Relaxed point defects in Mg3WN4 (Pmn21)

Each is one defect in a periodic cell, named by the atoms that it adds and removes. Nearby atoms may have rearranged, and its site needn't be the most stable one. Unless it was free, the lattice is the bulk crystal's, which may come from another functional.

One N vacancy (Mg24N31W8, charge +3), loosely relaxed in r2SCAN:
63
Lattice="6.7336 5.8209 -5.2435 6.7336 -5.8209 -5.2435 -6.7336 5.8209 -5.2435" pbc="T T T"
W 6.733 4.796 -13.117
N 5.228 3.914 -12.61
N 8.236 3.913 -12.609
N 3.411 6.79 -12.413
Mg 6.732 0.933 -10.478
W 3.363 0.971 -10.536
W 10.101 0.971 -10.535
Mg 5.015 3.843 -10.454
Mg 8.449 3.843 -10.453
Mg 1.682 3.922 -10.508
W 3.388 6.795 -10.541
Mg 1.711 9.693 -10.518
N 1.766 1.866 -9.983
N 3.379 5.015 -9.977
N 1.826 7.684 -9.998
N 4.903 1.852 -9.941
N 8.561 1.852 -9.942
N 6.732 4.783 -9.844
N -0.002 4.82 -9.747
N -0.001 10.649 -9.681
Mg -1.95 2.156 -7.983
Mg 1.947 2.157 -7.985
W 6.731 4.781 -7.966
Mg 3.392 -0.96 -7.906
W 6.732 -1.001 -7.915
Mg 10.072 -0.959 -7.907
W -0.002 4.848 -7.905
Mg 3.391 4.914 -7.865
Mg -1.668 7.693 -7.902
Mg 1.666 7.692 -7.902
Mg 5.083 1.885 -7.847
Mg 8.38 1.885 -7.848
N 5.184 3.921 -7.367
N 8.28 3.921 -7.367
N 5.165 -1.878 -7.34
N 8.299 -1.877 -7.342
N 6.732 0.777 -7.337
N -1.58 3.991 -7.326
N 1.577 3.991 -7.326
N -0.001 6.632 -7.35
N 3.318 0.968 -7.17
N -3.355 6.835 -7.138
N 3.354 6.835 -7.137
Mg 6.732 -4.853 -5.348
Mg 5.049 -1.9 -5.263
W 3.345 0.975 -5.298
Mg 5.02 3.873 -5.275
Mg 6.732 0.927 -5.249
Mg -1.695 3.904 -5.239
Mg 1.693 3.903 -5.239
N 4.905 1.864 -4.756
N 4.964 -3.956 -4.738
N 3.352 -0.805 -4.733
Mg -0.001 1.014 -4.682
N -1.819 1.895 -4.702
N 1.818 1.894 -4.701
N -3.387 5.009 -4.745
N 3.384 5.009 -4.745
N -0.002 4.811 -4.52
Mg 3.34 -0.908 -2.621
Mg -1.721 1.965 -2.586
Mg 1.719 1.965 -2.586
N -0.001 0.784 -2.237

One N vacancy (Mg24N31W8, charge -3), loosely relaxed in r2SCAN:
63
Lattice="6.7336 5.8209 -5.2435 6.7336 -5.8209 -5.2435 -6.7336 5.8209 -5.2435" pbc="T T T"
W 6.731 4.753 -13.183
Mg 3.365 4.855 -13.105
N 5.17 3.874 -12.601
N 8.312 3.891 -12.614
N 3.401 6.843 -12.442
W 3.39 0.952 -10.557
W 3.415 6.839 -10.582
Mg 0.005 0.93 -10.482
Mg 6.767 0.904 -10.522
W 10.116 0.993 -10.508
Mg 5.044 3.877 -10.498
Mg 8.418 3.875 -10.521
Mg 1.717 9.696 -10.491
Mg 1.682 3.892 -10.37
Mg 0.006 6.735 -10.409
N 1.825 1.806 -10.027
N 4.936 1.878 -9.957
N 3.427 5.063 -10.032
N 1.838 7.691 -9.973
N 8.549 1.896 -9.941
N -0.032 4.814 -9.809
N 6.739 4.832 -9.786
N -0.01 10.599 -9.811
N 6.704 -0.963 -9.613
Mg 3.355 -0.925 -7.859
Mg 5.033 1.944 -7.864
Mg 8.398 1.929 -7.855
Mg -1.574 1.977 -7.859
Mg 1.541 2.118 -7.89
W 0.08 4.653 -7.879
W 6.723 4.848 -7.927
Mg 3.223 4.879 -7.886
Mg -1.618 7.659 -7.87
Mg 1.67 7.664 -7.855
W 6.726 -0.973 -7.773
N -0.014 0.689 -7.356
N -1.659 3.97 -7.394
N 5.163 3.972 -7.369
N 5.139 -1.87 -7.281
N 8.327 -1.878 -7.281
N 6.719 0.848 -7.274
N 8.274 3.949 -7.349
N 0.042 6.583 -7.325
N 3.286 1.056 -7.164
N -3.357 6.808 -7.173
N 3.405 6.847 -7.118
Mg 1.569 3.945 -5.372
Mg 0.029 0.983 -5.283
W 3.343 1.012 -5.304
Mg -1.609 3.903 -5.315
Mg 4.997 3.891 -5.274
Mg 5.035 -1.924 -5.181
N 3.323 -0.791 -4.766
N 4.953 -3.956 -4.707
N -1.764 1.903 -4.729
N 1.811 1.906 -4.697
N 4.913 1.887 -4.738
N -3.338 4.986 -4.729
N 3.346 5.014 -4.73
Mg 3.348 -0.938 -2.662
Mg -1.664 1.957 -2.626
Mg 1.691 1.967 -2.601
N 0.005 0.817 -2.114

One N vacancy (Mg24N31W8, charge -1, atomic moments summing to 1.4 μB), loosely relaxed in r2SCAN:
63
Lattice="6.7336 5.8209 -5.2435 6.7336 -5.8209 -5.2435 -6.7336 5.8209 -5.2435" pbc="T T T"
W 6.734 4.818 -13.165
Mg 3.349 4.868 -13.086
N 5.171 3.934 -12.599
N 8.297 3.934 -12.6
N 3.38 6.827 -12.403
Mg 6.734 0.92 -10.536
W 3.385 0.979 -10.537
W 10.084 0.979 -10.537
Mg 5.038 3.88 -10.5
Mg 8.43 3.88 -10.5
W 3.392 6.828 -10.548
Mg 1.712 9.723 -10.495
Mg 0 6.733 -10.358
Mg 1.654 3.907 -10.332
N 1.822 1.842 -9.976
N 4.939 1.876 -9.954
N 8.529 1.875 -9.955
N 3.391 5.04 -9.991
N 1.836 7.716 -9.988
N 6.734 4.815 -9.778
N 0 10.632 -9.778
W 0 4.839 -8.037
Mg -1.658 1.934 -7.89
Mg 1.659 1.934 -7.89
W 6.734 4.836 -7.921
Mg 3.359 4.881 -7.888
Mg -1.666 7.733 -7.89
Mg 1.667 7.733 -7.89
Mg 3.385 -0.953 -7.843
W 6.733 -0.99 -7.847
Mg 5.07 1.925 -7.845
Mg 8.398 1.925 -7.846
N 0 0.78 -7.352
N -1.599 3.92 -7.42
N 1.599 3.921 -7.421
N 0 6.657 -7.4
N 5.183 -1.877 -7.252
N 8.284 -1.876 -7.253
N 6.734 0.797 -7.271
N 5.18 3.949 -7.348
N 8.287 3.949 -7.349
N 3.354 1.006 -7.159
N -3.368 6.828 -7.149
N 3.368 6.828 -7.149
W 3.343 1.007 -5.305
Mg -1.668 3.904 -5.316
Mg 1.669 3.905 -5.317
Mg 5.022 3.902 -5.251
Mg 6.734 -4.872 -5.248
Mg 0 0.948 -5.245
Mg 5.08 -1.914 -5.089
N 4.912 -3.979 -4.732
N 3.343 -0.781 -4.747
N -1.789 1.903 -4.72
N 1.79 1.903 -4.721
N 4.898 1.896 -4.743
N -3.341 5.011 -4.722
N 3.342 5.011 -4.722
N 0 4.812 -4.47
Mg 3.376 -0.94 -2.644
Mg -1.669 1.949 -2.608
Mg 1.67 1.95 -2.608
N 0.001 0.805 -2.112

One N vacancy (Mg24N31W8, charge +2, atomic moments summing to 0.6 μB), loosely relaxed in r2SCAN:
63
Lattice="6.7336 5.8209 -5.2435 6.7336 -5.8209 -5.2435 -6.7336 5.8209 -5.2435" pbc="T T T"
W 6.732 4.768 -13.155
N 5.197 3.937 -12.599
N 8.267 3.937 -12.599
N 3.379 6.809 -12.402
Mg 6.732 0.937 -10.48
W 3.367 0.98 -10.54
W 10.099 0.98 -10.54
Mg 1.689 3.912 -10.503
Mg 5.019 3.863 -10.468
Mg 8.445 3.863 -10.467
W 3.374 6.806 -10.539
Mg 1.717 9.702 -10.507
N 1.781 1.875 -9.988
N 4.912 1.865 -9.956
N 8.553 1.865 -9.956
N 3.373 5.022 -9.977
N 1.816 7.695 -9.98
N -0.001 4.819 -9.756
N 6.732 4.768 -9.801
N -0.001 10.658 -9.724
Mg -1.869 2.068 -7.955
Mg 1.867 2.068 -7.956
W 6.732 -0.997 -7.917
Mg 3.39 -0.945 -7.892
Mg 10.074 -0.945 -7.892
Mg 5.08 1.903 -7.859
Mg 8.385 1.903 -7.86
W -0.002 4.834 -7.912
W 6.732 4.785 -7.936
Mg 3.378 4.895 -7.867
Mg -1.667 7.712 -7.885
Mg 1.665 7.712 -7.885
N 5.176 3.926 -7.35
N 8.288 3.926 -7.351
N 5.169 -1.877 -7.342
N 8.295 -1.876 -7.343
N 6.732 0.785 -7.345
N -1.571 3.956 -7.339
N 1.568 3.956 -7.339
N -0.001 6.618 -7.349
N 3.351 0.988 -7.159
N -3.356 6.827 -7.145
N 3.354 6.827 -7.144
Mg 6.732 -4.849 -5.332
Mg 5.042 -1.909 -5.259
W 3.358 0.985 -5.296
Mg 5.014 3.881 -5.263
Mg 6.732 0.936 -5.249
Mg -1.696 3.901 -5.244
Mg 1.693 3.901 -5.244
Mg -0.001 0.983 -4.763
N 4.95 -3.946 -4.743
N 3.358 -0.799 -4.733
N -1.816 1.891 -4.711
N 1.814 1.891 -4.712
N 4.915 1.875 -4.736
N -3.375 5.018 -4.738
N 3.372 5.018 -4.738
N -0.001 4.812 -4.524
Mg 3.353 -0.926 -2.624
Mg -1.714 1.959 -2.595
Mg 1.711 1.959 -2.594
N -0.001 0.793 -2.22

One N vacancy (Mg24N31W8, charge -2, atomic moments summing to 0.8 μB), loosely relaxed in r2SCAN:
63
Lattice="6.7336 5.8209 -5.2435 6.7336 -5.8209 -5.2435 -6.7336 5.8209 -5.2435" pbc="T T T"
W 6.734 4.825 -13.17
Mg 3.344 4.87 -13.08
N 5.17 3.939 -12.605
N 8.297 3.939 -12.606
N 3.384 6.834 -12.409
W 3.394 6.828 -10.553
Mg 6.733 0.914 -10.538
Mg 0 1.01 -10.474
W 3.414 0.963 -10.54
W 10.054 0.962 -10.54
Mg 5.031 3.877 -10.503
Mg 8.436 3.876 -10.503
Mg 1.715 9.731 -10.492
Mg 1.587 3.886 -10.308
Mg 0.001 6.693 -10.323
N 1.868 1.811 -9.964
N 3.377 5.035 -10.005
N 1.842 7.724 -9.996
N 4.954 1.88 -9.943
N 8.513 1.879 -9.944
N 6.734 4.813 -9.778
N 0 10.654 -9.784
W 0.001 4.83 -8.062
Mg -1.654 1.955 -7.9
Mg 1.655 1.955 -7.9
W 6.733 4.842 -7.918
Mg 3.352 4.888 -7.902
Mg -1.649 7.722 -7.895
Mg 1.649 7.72 -7.896
Mg 3.39 -0.951 -7.837
W 6.733 -0.989 -7.848
Mg 5.072 1.929 -7.839
Mg 8.397 1.929 -7.839
N 0.001 0.784 -7.351
N -1.617 3.932 -7.416
N 1.617 3.932 -7.417
N -0.001 6.668 -7.369
N 5.185 -1.877 -7.255
N 8.283 -1.876 -7.256
N 6.734 0.8 -7.272
N 5.18 3.957 -7.347
N 8.287 3.957 -7.348
N 3.35 1.013 -7.165
N -3.364 6.831 -7.161
N 3.364 6.831 -7.161
W 3.342 1.007 -5.309
Mg -1.661 3.899 -5.328
Mg 1.662 3.899 -5.327
Mg 0.001 0.946 -5.247
Mg 5.019 3.91 -5.248
Mg 5.146 -1.937 -5.065
N 3.357 -0.786 -4.762
N 4.893 1.903 -4.751
N 4.866 -4.011 -4.72
N -1.779 1.898 -4.72
N 1.781 1.897 -4.721
N -3.328 4.995 -4.717
N 3.329 4.994 -4.716
N 0 4.806 -4.47
Mg 3.382 -0.934 -2.658
Mg -1.672 1.953 -2.606
Mg 1.673 1.953 -2.606
N 0 0.811 -2.106

One W vacancy (Mg24N32W7, charge -6), loosely relaxed in r2SCAN:
63
Lattice="6.7336 5.8209 -5.2435 6.7336 -5.8209 -5.2435 -6.7336 5.8209 -5.2435" pbc="T T T"
W 6.734 4.797 -13.187
N 5.132 3.992 -12.633
N 8.337 3.992 -12.633
N 3.339 6.702 -12.383
Mg 6.735 0.905 -10.496
W 3.317 1.022 -10.533
W 10.153 1.021 -10.533
Mg 5.001 3.861 -10.543
Mg 8.468 3.862 -10.542
Mg 0.001 6.704 -10.463
W 3.38 6.783 -10.538
Mg 1.72 9.703 -10.476
N 1.841 7.72 -9.973
N 1.76 1.819 -9.907
N 4.825 1.928 -9.894
N 8.645 1.929 -9.894
N 3.432 5.046 -9.886
N 6.734 4.758 -9.806
N 0.001 10.648 -9.809
Mg 1.534 4 -9.593
Mg 3.437 -0.996 -7.945
Mg 10.031 -0.996 -7.945
W 6.735 4.824 -7.936
Mg -1.634 7.707 -7.852
Mg 1.636 7.707 -7.852
Mg -1.703 1.872 -7.779
Mg 1.704 1.871 -7.781
Mg 5.041 1.924 -7.837
Mg 8.429 1.925 -7.838
Mg -3.412 4.903 -7.759
Mg 3.414 4.903 -7.762
W 6.731 -1.027 -7.623
N 5.121 -1.952 -7.533
N 8.345 -1.949 -7.529
N -1.842 3.788 -7.508
N 1.844 3.787 -7.514
N 6.736 0.919 -7.385
N 0.001 0.735 -7.341
N 5.224 3.952 -7.306
N 8.245 3.953 -7.306
N -3.434 6.896 -7.154
N 3.435 6.895 -7.154
N 0.001 6.993 -7.19
N 3.397 0.881 -7.14
Mg -1.56 4.002 -5.502
Mg 1.562 4.002 -5.508
N 6.731 -1.07 -5.368
Mg 6.734 -4.821 -5.29
Mg 0.001 0.91 -5.266
W 3.357 0.963 -5.295
Mg 5.016 3.882 -5.232
N -1.772 1.859 -4.814
N 1.774 1.86 -4.814
N -3.372 5.031 -4.795
N 3.374 5.031 -4.795
N 4.974 -4.001 -4.661
N 4.895 1.9 -4.728
N 3.303 -0.774 -4.641
N 0.004 4.852 -4.433
Mg 5.201 -1.819 -4.344
Mg -1.653 1.959 -2.716
Mg 1.654 1.962 -2.717
N 0.001 0.803 -2.16

One W vacancy (Mg24N32W7, charge -5, atomic moments summing to 0.6 μB), loosely relaxed in r2SCAN:
63
Lattice="6.7336 5.8209 -5.2435 6.7336 -5.8209 -5.2435 -6.7336 5.8209 -5.2435" pbc="T T T"
W 6.734 4.795 -13.174
N 5.151 3.942 -12.619
N 8.318 3.943 -12.62
N 3.349 6.714 -12.392
W 3.316 1.019 -10.527
W 10.154 1.019 -10.527
Mg 4.989 3.879 -10.523
Mg 8.48 3.879 -10.523
W 3.374 6.785 -10.545
Mg 1.717 9.704 -10.481
Mg 6.735 0.901 -10.367
N 1.823 7.716 -9.975
N 1.768 1.828 -9.901
N 4.846 1.927 -9.921
N 8.623 1.927 -9.922
N 3.425 5.052 -9.891
N 6.734 4.759 -9.805
N 0.001 10.643 -9.792
Mg 1.533 4.008 -9.62
Mg 3.43 -1.002 -7.931
Mg 10.04 -1.002 -7.931
Mg 5.033 1.926 -7.856
Mg 8.436 1.926 -7.856
W 6.734 4.817 -7.935
Mg -1.697 7.698 -7.879
Mg 1.699 7.698 -7.88
Mg -1.688 1.903 -7.773
Mg 1.69 1.902 -7.774
Mg -3.416 4.893 -7.767
Mg 3.418 4.894 -7.767
W 6.735 -1.034 -7.634
N 5.123 -1.958 -7.531
N 8.346 -1.958 -7.53
N -1.8 3.836 -7.512
N 1.803 3.836 -7.512
N 6.734 0.921 -7.447
N 0.001 0.731 -7.332
N 5.22 3.944 -7.311
N 8.249 3.944 -7.311
N 3.386 0.892 -7.148
N -3.439 6.875 -7.147
N 3.441 6.876 -7.147
N 0.001 7.03 -7.141
Mg -1.573 3.984 -5.479
Mg 1.575 3.984 -5.48
N 6.734 -1.045 -5.377
Mg 6.734 -4.821 -5.281
Mg 0.001 0.913 -5.256
Mg 6.734 0.905 -5.318
W 3.362 0.964 -5.301
Mg 5.018 3.883 -5.237
N -1.782 1.861 -4.814
N 1.784 1.86 -4.815
N -3.377 5.032 -4.784
N 3.379 5.032 -4.784
N 4.967 -3.992 -4.657
N 4.912 1.895 -4.73
N 3.31 -0.77 -4.648
Mg 5.202 -1.812 -4.375
N 0.001 4.827 -4.441
Mg -1.648 1.95 -2.712
Mg 1.651 1.95 -2.712
N 0.001 0.793 -2.152

One interstitial N atom (Mg24N33W8, charge +1), loosely relaxed in r2SCAN:
65
Lattice="6.7336 5.8209 -5.2435 6.7336 -5.8209 -5.2435 -6.7336 5.8209 -5.2435" pbc="T T T"
W 6.742 4.851 -13.137
N 5.167 3.994 -12.592
N 8.239 3.927 -12.49
N 3.355 6.837 -12.367
W 3.351 1.104 -10.557
Mg 1.52 9.549 -10.592
Mg 6.727 0.949 -10.491
W 10.086 1 -10.525
Mg 1.683 3.959 -10.513
Mg 5.024 3.957 -10.506
W 3.357 6.815 -10.518
Mg 8.373 3.869 -10.387
N 1.791 1.943 -10.006
N 4.904 1.937 -9.995
N 3.353 5.033 -9.961
N 8.521 1.868 -9.946
N 1.781 7.676 -9.94
N 0.012 4.845 -9.756
N 6.697 4.843 -9.75
N 0.038 10.644 -9.762
N 3.295 -0.511 -9.3
W 6.694 -0.97 -7.899
Mg 10.087 -0.922 -7.872
Mg -1.681 1.91 -7.877
Mg 8.392 1.911 -7.874
Mg 1.672 1.962 -7.858
W 0 4.854 -7.907
W 6.711 4.856 -7.901
Mg -1.664 7.799 -7.858
Mg 5.048 1.971 -7.848
Mg 3.353 4.897 -7.848
Mg 1.651 7.76 -7.843
N 8.269 -1.825 -7.354
N -1.572 3.938 -7.399
N 8.285 3.943 -7.387
N 5.193 -1.89 -7.258
Mg 3.348 -0.969 -7.263
N 0.014 0.821 -7.345
N 6.697 0.821 -7.346
N 1.545 3.963 -7.33
N 5.164 3.97 -7.323
N -0.021 6.636 -7.335
N -3.385 6.912 -7.199
N 3.363 1.119 -7.054
N 3.351 6.845 -7.134
Mg -1.541 3.723 -5.361
Mg 6.709 -4.871 -5.245
Mg 0.015 0.944 -5.232
Mg 6.698 0.946 -5.232
W 3.356 1.068 -5.218
Mg 1.683 3.931 -5.227
Mg 5.027 3.931 -5.222
N -3.358 4.852 -5.227
Mg 5.068 -1.949 -5.147
N 3.355 -0.793 -4.82
N 4.917 -3.952 -4.704
N -1.801 1.852 -4.7
N 1.776 1.933 -4.691
N 4.936 1.932 -4.688
N 3.354 5.037 -4.723
N -0.065 4.823 -4.525
Mg 3.356 -0.886 -2.638
Mg -1.682 1.94 -2.602
Mg 1.633 1.981 -2.616
N -0.009 0.817 -2.09

One interstitial N atom (Mg24N33W8, charge +3), loosely relaxed in r2SCAN:
65
Lattice="6.7336 5.8209 -5.2435 6.7336 -5.8209 -5.2435 -6.7336 5.8209 -5.2435" pbc="T T T"
W 6.734 4.732 -13.183
N 5.217 3.885 -12.622
N 8.252 3.884 -12.623
N 3.393 6.784 -12.401
W 3.367 0.95 -10.553
W 10.097 0.95 -10.554
Mg 6.732 0.905 -10.482
Mg 5.028 3.829 -10.47
Mg 8.438 3.829 -10.471
Mg 1.685 3.9 -10.529
W 3.372 6.773 -10.538
Mg 1.74 9.653 -10.535
N 4.908 1.832 -9.965
N 8.554 1.833 -9.966
N 1.775 1.855 -10.027
N 3.376 4.987 -9.991
N 1.811 7.656 -9.989
N 6.733 4.749 -9.793
N -0.003 4.805 -9.763
N 0.001 10.59 -9.754
Mg -1.999 2.134 -8.038
Mg 1.986 2.128 -8.04
Mg 3.391 -0.971 -7.903
W 6.733 -1.023 -7.933
Mg 10.075 -0.97 -7.904
Mg 5.084 1.86 -7.871
Mg 8.377 1.86 -7.872
W 6.732 4.738 -7.932
W -0.002 4.831 -7.926
Mg 3.41 4.887 -7.887
Mg -1.673 7.666 -7.909
Mg 1.669 7.664 -7.905
N 5.167 -1.889 -7.354
N 8.299 -1.888 -7.353
N 6.73 0.758 -7.366
N 5.172 3.882 -7.365
N 8.294 3.882 -7.365
N 1.581 3.963 -7.352
N -0.004 6.601 -7.359
N -0.001 0.923 -7.338
N -1.584 3.961 -7.348
N 3.332 0.963 -7.158
N -3.349 6.795 -7.157
N 3.346 6.794 -7.157
N 0.002 1.897 -6.685
Mg 6.73 -4.878 -5.365
Mg 5.046 -1.921 -5.289
Mg 6.734 0.911 -5.278
W 3.359 0.953 -5.295
Mg 4.995 3.835 -5.291
Mg -1.702 3.878 -5.238
Mg 1.7 3.878 -5.241
N 4.952 -3.964 -4.78
N 4.921 1.836 -4.751
N 3.356 -0.833 -4.749
N -1.832 1.869 -4.68
N 1.834 1.871 -4.673
N -3.385 4.991 -4.744
N 3.383 4.991 -4.746
Mg 0.001 0.987 -4.559
N -0.001 4.778 -4.543
Mg 3.321 -0.931 -2.644
Mg -1.729 1.951 -2.551
Mg 1.726 1.952 -2.546
N -0.002 0.768 -2.249

One interstitial N atom (Mg24N33W8, charge +2, atomic moments summing to 0.7 μB), loosely relaxed in r2SCAN:
65
Lattice="6.7336 5.8209 -5.2435 6.7336 -5.8209 -5.2435 -6.7336 5.8209 -5.2435" pbc="T T T"
W 6.732 4.684 -13.193
N 5.196 3.868 -12.618
N 8.268 3.868 -12.618
N 3.409 6.803 -12.408
Mg 6.732 0.909 -10.482
W 3.369 0.956 -10.543
W 10.096 0.956 -10.542
Mg 5.031 3.838 -10.473
Mg 8.432 3.838 -10.472
Mg 1.688 3.902 -10.521
W 3.369 6.781 -10.54
Mg 1.73 9.66 -10.529
N 4.914 1.842 -9.96
N 8.551 1.842 -9.96
N 1.782 1.862 -10.024
N 3.38 4.991 -9.994
N 1.799 7.658 -9.999
N -0.002 4.813 -9.776
N 6.732 4.764 -9.787
N -0.002 10.574 -9.779
Mg -1.898 2.107 -8.009
Mg 1.897 2.108 -8.01
Mg 3.383 -0.961 -7.894
W 6.732 -1.015 -7.933
Mg 10.082 -0.961 -7.894
Mg 5.071 1.877 -7.867
Mg 8.394 1.877 -7.867
W -0.002 4.842 -7.932
W 6.732 4.761 -7.932
Mg 3.399 4.887 -7.889
Mg -1.677 7.663 -7.909
Mg 1.675 7.663 -7.91
N 0 0.791 -7.408
N 6.733 0.77 -7.378
N 5.171 3.898 -7.365
N 8.293 3.898 -7.365
N -1.584 3.984 -7.363
N 1.581 3.984 -7.364
N -0.001 6.615 -7.354
N 5.167 -1.879 -7.348
N 8.298 -1.879 -7.349
N 3.323 0.981 -7.165
N -3.347 6.795 -7.145
N 3.344 6.795 -7.145
N 0 1.762 -6.676
Mg 6.732 -4.897 -5.338
Mg 5.043 -1.919 -5.277
Mg 6.732 0.917 -5.286
W 3.362 0.96 -5.297
Mg 5 3.839 -5.286
Mg -1.703 3.871 -5.256
Mg 1.7 3.871 -5.257
N 4.949 -3.959 -4.78
N 3.35 -0.83 -4.75
N 4.931 1.838 -4.754
N -3.381 4.994 -4.737
N 3.377 4.994 -4.736
Mg -0.002 1.014 -4.642
N -1.869 1.877 -4.648
N 1.866 1.877 -4.649
N -0.002 4.775 -4.543
Mg 3.332 -0.934 -2.645
Mg -1.731 1.952 -2.546
Mg 1.728 1.952 -2.546
N -0.002 0.785 -2.24

One interstitial W atom (Mg24N32W9, charge +6), loosely relaxed in r2SCAN:
65
Lattice="6.7336 5.8209 -5.2435 6.7336 -5.8209 -5.2435 -6.7336 5.8209 -5.2435" pbc="T T T"
W 6.705 4.804 -13.239
N 5.148 3.838 -12.771
N 8.259 3.991 -12.619
N 3.366 6.724 -12.308
Mg 1.496 3.88 -10.755
Mg 5.236 3.88 -10.755
W 3.367 0.935 -10.551
Mg 6.804 0.96 -10.486
Mg 8.433 3.941 -10.522
W 3.366 6.725 -10.485
Mg 1.694 9.698 -10.5
W 10.099 1.194 -10.435
Mg 0.067 6.723 -10.446
N 1.868 7.656 -9.964
N 8.511 1.983 -9.876
N 3.366 4.735 -9.851
N 0.014 10.669 -9.855
N 1.96 2.024 -9.788
N 4.773 2.025 -9.787
N 0.01 4.796 -9.736
N 6.722 4.796 -9.737
W 3.366 3.234 -8.756
W 6.76 -1.017 -7.995
Mg 10.099 -0.977 -7.989
Mg -1.665 7.651 -7.983
Mg 3.366 -0.95 -7.872
W 0.073 4.788 -7.919
W 6.658 4.788 -7.921
Mg 1.658 7.831 -7.878
Mg -1.704 1.922 -7.817
Mg 8.436 1.922 -7.817
N 8.317 -1.983 -7.527
Mg 1.449 1.73 -7.55
Mg 5.283 1.732 -7.548
N 1.856 3.817 -7.541
N 4.876 3.818 -7.542
N 5.206 -1.831 -7.375
N 8.202 3.941 -7.35
N 0.046 6.566 -7.374
N -0.171 0.699 -7.284
N 6.904 0.699 -7.284
N 3.366 1.125 -7.269
N -1.471 3.94 -7.349
Mg 3.366 5.197 -7.066
N -3.367 6.778 -7.131
N 3.366 7.148 -7.032
W 3.366 1.001 -5.372
Mg 5.033 -1.88 -5.278
Mg -1.696 3.877 -5.256
Mg 6.661 -4.862 -5.244
Mg -0.068 0.903 -5.202
Mg 1.7 3.871 -5.102
Mg 5.031 3.871 -5.102
N 1.776 1.85 -4.851
N 4.957 1.85 -4.852
N 3.366 5.107 -4.907
N 3.366 -0.759 -4.8
N -1.87 1.835 -4.72
N -3.368 5.017 -4.742
N 4.954 -3.838 -4.632
N -0.016 4.848 -4.612
Mg 3.366 -0.997 -2.67
Mg 1.663 1.83 -2.739
Mg -1.66 2.009 -2.634
N -0.049 0.745 -2.13

One interstitial W atom (Mg24N32W9, charge +5, atomic moments summing to 0.9 μB), loosely relaxed in r2SCAN:
65
Lattice="6.7336 5.8209 -5.2435 6.7336 -5.8209 -5.2435 -6.7336 5.8209 -5.2435" pbc="T T T"
W 6.71 4.801 -13.231
N 5.157 3.837 -12.754
N 8.269 3.986 -12.615
N 3.366 6.713 -12.309
Mg 1.474 3.874 -10.736
Mg 5.258 3.873 -10.735
W 3.366 0.93 -10.559
Mg 6.772 0.972 -10.479
Mg 8.44 3.937 -10.514
W 3.366 6.718 -10.486
Mg 1.697 9.691 -10.5
W 10.1 1.17 -10.447
Mg 0.056 6.723 -10.44
N 1.867 7.643 -9.956
N 8.514 1.971 -9.885
N 3.366 4.725 -9.88
N 1.915 2.003 -9.788
N 4.817 2.003 -9.786
N 0.023 10.671 -9.843
N -0.004 4.801 -9.738
N 6.736 4.801 -9.739
W 3.366 3.191 -8.823
W 6.755 -1.019 -7.987
Mg 10.1 -0.996 -7.986
Mg -1.662 7.653 -7.982
Mg 3.366 -0.927 -7.87
W 0.062 4.793 -7.916
W 6.669 4.793 -7.917
Mg 1.658 7.812 -7.861
Mg -1.709 1.918 -7.821
Mg 8.441 1.918 -7.821
Mg 1.421 1.786 -7.577
Mg 5.311 1.786 -7.577
N 8.308 -1.984 -7.511
N 1.781 3.855 -7.478
N 4.951 3.855 -7.478
N 5.196 -1.835 -7.371
N 0.035 6.579 -7.363
N -0.168 0.698 -7.277
N 6.899 0.698 -7.277
N 3.366 1.174 -7.296
N -1.486 3.93 -7.343
N 8.218 3.93 -7.344
Mg 3.366 5.132 -7.096
N -3.367 6.789 -7.135
N 3.366 7.1 -7.044
W 3.367 1.023 -5.392
Mg 5.026 -1.884 -5.27
Mg -1.699 3.87 -5.257
Mg 6.694 -4.849 -5.236
Mg -0.057 0.902 -5.196
Mg 1.686 3.886 -5.157
Mg 5.047 3.886 -5.158
N 3.366 5.098 -4.887
N 3.366 -0.739 -4.817
N 1.783 1.864 -4.848
N 4.95 1.864 -4.848
N -1.868 1.822 -4.712
N -3.368 5.017 -4.741
N 4.952 -3.85 -4.641
N -0.025 4.85 -4.6
Mg 3.366 -0.991 -2.672
Mg 1.661 1.832 -2.738
Mg -1.659 1.991 -2.618
N -0.037 0.758 -2.119

N in place of one Mg atom (Mg23N33W8, charge +1), loosely relaxed in r2SCAN:
64
Lattice="6.7336 5.8209 -5.2435 6.7336 -5.8209 -5.2435 -6.7336 5.8209 -5.2435" pbc="T T T"
W 6.732 4.963 -13.288
N 5.238 4.027 -12.714
N 8.225 4.027 -12.712
N 3.386 6.839 -12.348
W 3.448 0.999 -10.552
W 10.019 1.005 -10.551
Mg 6.73 0.897 -10.523
Mg 1.696 3.899 -10.481
Mg 5.047 3.912 -10.516
Mg 8.418 3.91 -10.517
Mg -0.003 6.756 -10.473
W 3.383 6.823 -10.498
Mg 1.791 9.689 -10.522
N 0 10.924 -10.11
N 5.02 1.905 -10.014
N 8.441 1.902 -10.018
N 3.383 5.028 -9.98
N 1.807 7.713 -9.951
N 2.049 1.974 -9.931
N -0.002 4.806 -9.759
N 6.733 4.885 -9.688
W 6.731 -1.005 -7.898
Mg 3.384 -0.909 -7.866
Mg 10.079 -0.912 -7.869
Mg 8.411 1.849 -7.911
Mg 5.053 1.852 -7.907
Mg -1.701 1.955 -7.915
Mg 1.696 1.956 -7.921
W 6.733 4.673 -7.866
W -0.003 4.819 -7.908
Mg 3.332 4.866 -7.888
Mg -1.656 7.75 -7.871
Mg 1.651 7.749 -7.868
N 5.165 3.853 -7.36
N 8.301 3.85 -7.363
N -0.003 6.615 -7.375
N 5.166 -1.88 -7.324
N 8.296 -1.88 -7.324
N -0.002 0.822 -7.35
N 6.732 0.779 -7.334
N -1.556 3.933 -7.32
N 1.552 3.933 -7.322
N -3.358 6.812 -7.18
N 3.356 6.813 -7.18
N 3.341 1.022 -7.104
N 6.735 -5.296 -5.477
Mg -0.001 0.994 -5.256
W 3.346 1.002 -5.254
Mg 4.938 3.869 -5.278
Mg 5.035 -1.925 -5.237
Mg -1.692 3.874 -5.219
Mg 1.688 3.873 -5.217
N 4.679 -3.845 -4.679
N 3.347 -0.793 -4.738
N 4.923 1.893 -4.708
N -3.353 5.022 -4.707
N 3.348 5.024 -4.71
N -1.778 1.861 -4.638
N 1.774 1.86 -4.635
N -0.002 4.798 -4.503
Mg 3.4 -0.955 -2.647
Mg 1.692 1.947 -2.515
Mg -1.704 1.952 -2.527
N 0.006 0.583 -1.591
